Relaxed structures: Pn-3m Cu2O(110) on Pm-3m BaSnO3(100)

2 cells of Cu2O(110) on 3 of BaSnO3(100), with [001] along [010]; the film is strained by +3.1% and −2.8% in the plane and −0.4% along its normal. The learned potential PET-MAD placed the film on the substrate, for up to three pairs of terminations. DFT then relaxed up to 6 Å on each side of the interface, with the rest of the substrate held and the rest of the film rigid, and the same atoms of each slab alone.

The interface (15 Ba, 64 Cu, 77 O and 15 Sn atoms), relaxed in r2SCAN+rVV10:
171
Lattice="4.1233 0 0 0 12.3698 0 0 0 56" pbc="T T F"
O 2.059 2.06 6.707
O 2.059 6.183 6.707
O 2.059 10.307 6.707
Ba 0.001 -0.001 6.831
Ba 0.001 4.122 6.831
Ba 0.001 8.245 6.831
Sn 2.061 2.059 8.746
Sn 2.061 6.183 8.746
Sn 2.061 10.306 8.746
O 0 2.06 8.767
O 2.062 4.122 8.767
O 0 6.183 8.767
O 2.062 8.245 8.767
O 0 10.306 8.767
O 2.062 12.368 8.767
O 2.061 2.062 10.816
Ba 4.121 4.12 10.845
O 2.061 6.185 10.816
Ba 4.121 8.244 10.845
O 2.061 10.309 10.816
Ba 4.121 12.367 10.845
O 2.062 0 12.88
O 0 2.062 12.88
Sn 2.062 2.062 12.88
O 2.062 4.123 12.88
O 0 6.185 12.88
Sn 2.062 6.185 12.88
O 2.062 8.246 12.88
O 0 10.308 12.88
Sn 2.062 10.308 12.88
Ba 0 0 14.941
O 2.062 2.062 14.941
Ba 0 4.123 14.941
O 2.062 6.185 14.941
Ba 0 8.246 14.941
O 2.062 10.308 14.941
O 2.062 0 17.003
O 0 2.062 17.003
Sn 2.062 2.062 17.003
O 2.062 4.123 17.003
O 0 6.185 17.003
Sn 2.062 6.185 17.003
O 2.062 8.246 17.003
O 0 10.308 17.003
Sn 2.062 10.308 17.003
Ba 0 0 19.064
O 2.062 2.062 19.064
Ba 0 4.123 19.064
O 2.062 6.185 19.064
Ba 0 8.246 19.064
O 2.062 10.308 19.064
O 2.066 0 21.135
O 0.001 2.064 21.106
Sn 2.063 2.082 21.116
O 2.054 4.141 21.112
Sn 2.051 6.185 21.142
O 2.054 8.229 21.112
O 0.001 10.306 21.106
Sn 2.063 10.289 21.116
O 4.112 6.185 21.15
Ba 0.019 0 23.093
O 2.067 2.199 23.163
Ba 4.108 4.158 23.222
Ba 4.108 8.213 23.222
O 2.067 10.171 23.164
O 2.028 6.186 23.254
O 2.084 0 24.812
O 0.01 2.081 25.146
O 0.01 10.29 25.146
Sn 2.1 1.949 25.185
O 4.057 6.186 25.215
Sn 2.1 10.422 25.185
O 1.944 4.097 25.404
Sn 2.004 6.186 25.354
O 1.944 8.274 25.404
Cu 0.757 3.547 26.783
Cu 0.756 8.825 26.784
O 1.987 6.186 27.507
O 1.6 0.002 27.661
Cu 2.619 1.483 27.89
Cu 2.619 10.89 27.89
O 3.676 2.977 28.09
Cu 2.78 4.6 28.077
Cu 2.779 7.773 28.077
O 3.675 9.395 28.09
Cu 0.837 6.187 28.997
Cu 0.691 0.003 29.223
Cu 0.779 3.044 29.448
Cu 0.778 9.333 29.448
O 4.066 6.19 30.643
O 3.859 0.005 30.793
O 1.98 3.158 30.833
Cu 3.007 4.688 30.757
Cu 3.007 7.692 30.757
O 1.98 9.222 30.833
Cu 2.91 1.574 30.852
Cu 2.91 10.806 30.851
Cu 0.84 0.005 32.255
Cu 0.84 3.097 32.256
Cu 0.84 6.19 32.255
Cu 0.84 9.282 32.256
O 1.905 0.005 33.748
Cu 2.904 1.548 33.749
O 3.896 3.097 33.748
Cu 2.902 4.646 33.748
O 1.905 6.19 33.748
Cu 2.904 7.733 33.749
O 3.896 9.282 33.748
Cu 2.902 10.831 33.748
Cu 0.84 0.005 35.242
Cu 0.84 3.098 35.24
Cu 0.84 6.19 35.242
Cu 0.84 9.283 35.24
O 3.896 0.005 36.734
Cu 2.902 1.553 36.733
O 1.905 3.098 36.734
Cu 2.904 4.641 36.735
O 3.896 6.19 36.734
Cu 2.902 7.738 36.733
O 1.905 9.282 36.734
Cu 2.904 10.826 36.735
Cu 0.84 0.005 38.226
Cu 0.84 3.097 38.227
Cu 0.84 6.19 38.226
Cu 0.84 9.282 38.227
O 1.905 0.005 39.72
Cu 2.904 1.548 39.721
O 3.896 3.097 39.72
Cu 2.902 4.646 39.719
O 1.905 6.19 39.72
Cu 2.904 7.733 39.721
O 3.896 9.282 39.72
Cu 2.902 10.831 39.719
Cu 0.84 0.005 41.213
Cu 0.84 3.098 41.212
Cu 0.84 6.19 41.213
Cu 0.84 9.283 41.212
O 3.896 0.005 42.706
Cu 2.902 1.553 42.705
O 1.905 3.098 42.706
Cu 2.904 4.641 42.707
O 3.896 6.19 42.706
Cu 2.902 7.738 42.705
O 1.905 9.282 42.706
Cu 2.904 10.826 42.707
Cu 0.84 0.005 44.198
Cu 0.84 3.097 44.199
Cu 0.84 6.19 44.198
Cu 0.84 9.282 44.199
O 1.911 0.011 45.668
Cu 2.944 1.541 45.686
O 3.933 3.103 45.702
Cu 2.939 4.662 45.682
O 1.911 6.196 45.668
Cu 2.944 7.726 45.686
O 3.933 9.288 45.702
Cu 2.939 10.847 45.682
Cu 0.676 0.003 47.051
Cu 0.676 6.188 47.051
Cu 0.952 3.102 47.165
Cu 0.952 9.287 47.165
Cu 3.165 1.665 48.486
Cu 3.162 4.539 48.492
Cu 3.165 7.85 48.486
Cu 3.162 10.723 48.492
O 2.082 3.101 48.587
O 2.082 9.286 48.587
O 3.978 0.009 48.772
O 3.978 6.193 48.772
Cu 1.681 0.011 49.292
Cu 1.681 6.196 49.292

The strained slab of Pn-3m Cu2O(110) alone (64 Cu and 32 O atoms), relaxed in r2SCAN+rVV10:
96
Lattice="4.1233 0 0 0 12.3698 0 0 0 35.84" pbc="T T F"
Cu 1.679 3.1 6.88
Cu 1.679 9.285 6.88
O 3.963 3.1 7.324
O 3.963 9.285 7.324
O 2.098 0.007 7.573
O 2.098 6.192 7.573
Cu 3.177 1.446 7.657
Cu 3.177 4.753 7.657
Cu 3.177 7.631 7.657
Cu 3.177 10.938 7.657
Cu 0.985 0.007 9.012
Cu 0.985 6.192 9.012
Cu 0.639 3.098 9.082
Cu 0.639 9.283 9.082
O 3.929 0.006 10.446
O 3.929 6.191 10.446
Cu 2.926 1.563 10.465
O 1.892 3.099 10.461
Cu 2.926 4.634 10.465
Cu 2.926 7.748 10.465
O 1.892 9.284 10.461
Cu 2.926 10.819 10.465
Cu 0.839 0.004 11.949
Cu 0.839 6.189 11.949
Cu 0.839 3.096 11.95
Cu 0.839 9.281 11.95
O 1.905 0.004 13.443
Cu 2.903 1.548 13.444
O 3.896 3.097 13.443
Cu 2.902 4.645 13.442
O 1.905 6.189 13.443
Cu 2.903 7.733 13.444
O 3.896 9.282 13.443
Cu 2.902 10.83 13.442
Cu 0.839 0.004 14.936
Cu 0.839 3.097 14.935
Cu 0.839 6.189 14.936
Cu 0.839 9.282 14.935
O 3.896 0.004 16.429
Cu 2.902 1.552 16.428
O 1.905 3.097 16.429
Cu 2.903 4.64 16.43
O 3.896 6.189 16.429
Cu 2.902 7.737 16.428
O 1.905 9.282 16.429
Cu 2.903 10.825 16.43
Cu 0.839 0.004 17.921
Cu 0.839 3.096 17.922
Cu 0.839 6.189 17.921
Cu 0.839 9.281 17.922
O 1.905 0.004 19.415
Cu 2.903 1.548 19.415
O 3.896 3.097 19.415
Cu 2.902 4.645 19.414
O 1.905 6.189 19.415
Cu 2.903 7.733 19.415
O 3.896 9.282 19.415
Cu 2.902 10.83 19.414
Cu 0.839 0.004 20.908
Cu 0.839 3.097 20.907
Cu 0.839 6.189 20.908
Cu 0.839 9.282 20.907
O 3.896 0.004 22.4
Cu 2.902 1.552 22.4
O 1.905 3.097 22.401
Cu 2.903 4.64 22.401
O 3.896 6.189 22.4
Cu 2.902 7.737 22.4
O 1.905 9.282 22.401
Cu 2.903 10.825 22.401
Cu 0.839 0.004 23.893
Cu 0.839 3.096 23.894
Cu 0.839 6.189 23.893
Cu 0.839 9.281 23.894
O 1.91 0.01 25.363
Cu 2.943 1.541 25.381
O 3.932 3.102 25.396
Cu 2.939 4.661 25.377
O 1.91 6.195 25.363
Cu 2.943 7.726 25.381
O 3.932 9.287 25.396
Cu 2.939 10.846 25.377
Cu 0.675 0.003 26.746
Cu 0.675 6.188 26.746
Cu 0.951 3.101 26.86
Cu 0.951 9.286 26.86
Cu 3.164 1.664 28.181
Cu 3.161 4.538 28.186
Cu 3.164 7.849 28.181
Cu 3.161 10.723 28.186
O 2.081 3.1 28.282
O 2.081 9.285 28.282
O 3.977 0.008 28.467
O 3.977 6.193 28.467
Cu 1.68 0.01 28.987
Cu 1.68 6.195 28.987

The interface (15 Ba, 64 Cu, 77 O and 15 Sn atoms), relaxed in r2SCAN+rVV10:
171
Lattice="4.1233 0 0 0 12.3698 0 0 0 57.6" pbc="T T F"
Sn 2.06 2.06 7.316
O 4.122 2.059 7.298
O 2.064 4.122 7.298
Sn 2.06 6.184 7.316
O 4.122 6.182 7.298
O 2.064 8.245 7.298
Sn 2.06 10.307 7.316
O 4.122 10.306 7.298
O 2.064 12.368 7.298
O 2.062 2.061 9.342
Ba 4.122 4.12 9.289
O 2.062 6.184 9.342
Ba 4.122 8.243 9.289
O 2.062 10.307 9.342
Ba 4.122 12.366 9.289
O 0.001 2.061 11.399
Sn 2.062 2.06 11.404
O 2.064 4.122 11.399
O 0.001 6.185 11.399
Sn 2.062 6.183 11.404
O 2.064 8.245 11.399
O 0.001 10.308 11.399
Sn 2.062 10.306 11.404
O 2.064 12.368 11.399
Ba 0 0 13.459
O 2.062 2.062 13.459
Ba 0 4.123 13.459
O 2.062 6.185 13.459
Ba 0 8.246 13.459
O 2.062 10.308 13.459
O 2.062 0 15.521
O 0 2.062 15.521
Sn 2.062 2.062 15.521
O 2.062 4.123 15.521
O 0 6.185 15.521
Sn 2.062 6.185 15.521
O 2.062 8.246 15.521
O 0 10.308 15.521
Sn 2.062 10.308 15.521
Ba 0 0 17.582
O 2.062 2.062 17.582
Ba 0 4.123 17.582
O 2.062 6.185 17.582
Ba 0 8.246 17.582
O 2.062 10.308 17.582
O 2.062 0 19.644
O 0 2.062 19.644
Sn 2.062 2.062 19.644
O 2.062 4.123 19.644
O 0 6.185 19.644
Sn 2.062 6.185 19.644
O 2.062 8.246 19.644
O 0 10.308 19.644
Sn 2.062 10.308 19.644
Ba 0.003 0.002 21.707
O 2.068 2.048 21.714
Ba 4.114 4.105 21.687
O 2.038 6.185 21.689
Ba 4.114 8.264 21.685
O 2.068 10.324 21.713
Sn 2.013 6.185 23.721
O 4.079 6.186 23.693
O 2.069 0.001 23.806
O 0.01 2.066 23.809
Sn 2.064 2.061 23.787
O 2.04 4.104 23.767
O 2.04 8.268 23.763
O 0.009 10.304 23.808
Sn 2.064 10.312 23.784
O 1.996 6.189 25.725
Ba 4.005 4.319 25.776
Ba 4.011 8.06 25.762
O 2.219 2.006 25.856
O 2.213 10.371 25.853
Ba 4.092 12.366 25.863
Cu 1.781 2.431 27.543
Cu 1.788 9.906 27.535
O 3.098 12.33 28.535
O 3.449 6.13 28.604
Cu 4.044 1.461 29.036
Cu 4.034 10.816 29.02
O 1.029 2.961 29.118
Cu 0.213 4.618 29.079
Cu 0.21 7.649 29.06
O 1.019 9.312 29.084
Cu 2.399 6.14 30.119
Cu 2.171 12.323 30.126
Cu 2.297 3.019 30.444
Cu 2.278 9.26 30.422
O 1.405 6.148 31.699
Cu 0.323 1.501 31.844
O 3.499 3.078 31.834
Cu 0.382 4.622 31.809
Cu 0.37 7.668 31.797
O 3.477 9.205 31.816
Cu 0.311 10.775 31.833
O 1.304 12.32 31.759
Cu 2.364 3.049 33.26
Cu 2.364 6.141 33.259
Cu 2.364 9.234 33.26
Cu 2.364 12.326 33.259
Cu 0.305 1.5 34.753
O 1.297 3.049 34.752
Cu 0.303 4.597 34.752
O 3.429 6.141 34.752
Cu 0.305 7.685 34.753
O 1.297 9.234 34.752
Cu 0.303 10.782 34.752
O 3.429 12.326 34.752
Cu 2.364 3.049 36.245
Cu 2.364 6.141 36.246
Cu 2.364 9.234 36.245
Cu 2.364 12.326 36.246
Cu 0.303 1.505 37.738
O 3.429 3.049 37.738
Cu 0.305 4.592 37.739
O 1.297 6.141 37.738
Cu 0.303 7.69 37.738
O 3.429 9.234 37.738
Cu 0.305 10.777 37.739
O 1.297 12.326 37.738
Cu 2.364 3.049 39.232
Cu 2.364 6.141 39.231
Cu 2.364 9.234 39.232
Cu 2.364 12.326 39.231
Cu 0.305 1.5 40.725
O 1.297 3.049 40.724
Cu 0.303 4.597 40.724
O 3.429 6.141 40.724
Cu 0.305 7.685 40.725
O 1.297 9.234 40.724
Cu 0.303 10.782 40.724
O 3.429 12.326 40.724
Cu 2.364 3.049 42.217
Cu 2.364 6.141 42.218
Cu 2.364 9.234 42.217
Cu 2.364 12.326 42.218
Cu 0.303 1.505 43.71
O 3.429 3.049 43.71
Cu 0.305 4.592 43.711
O 1.297 6.141 43.71
Cu 0.303 7.69 43.71
O 3.429 9.234 43.71
Cu 0.305 10.777 43.711
O 1.297 12.326 43.71
Cu 2.364 3.049 45.203
Cu 2.364 6.141 45.203
Cu 2.364 9.234 45.203
Cu 2.364 12.326 45.203
Cu 0.344 1.493 46.69
O 1.333 3.054 46.706
Cu 0.34 4.613 46.687
O 3.435 6.147 46.672
Cu 0.344 7.678 46.69
O 1.333 9.239 46.706
Cu 0.34 10.798 46.687
O 3.435 12.332 46.672
Cu 2.2 6.14 48.055
Cu 2.2 12.325 48.055
Cu 2.476 3.053 48.169
Cu 2.476 9.238 48.169
Cu 0.565 1.616 49.491
Cu 0.563 4.49 49.496
Cu 0.565 7.801 49.491
Cu 0.563 10.675 49.496
O 3.606 3.053 49.592
O 3.606 9.238 49.592
O 1.379 6.145 49.776
O 1.379 12.33 49.776
Cu 3.205 6.147 50.296
Cu 3.205 12.332 50.296
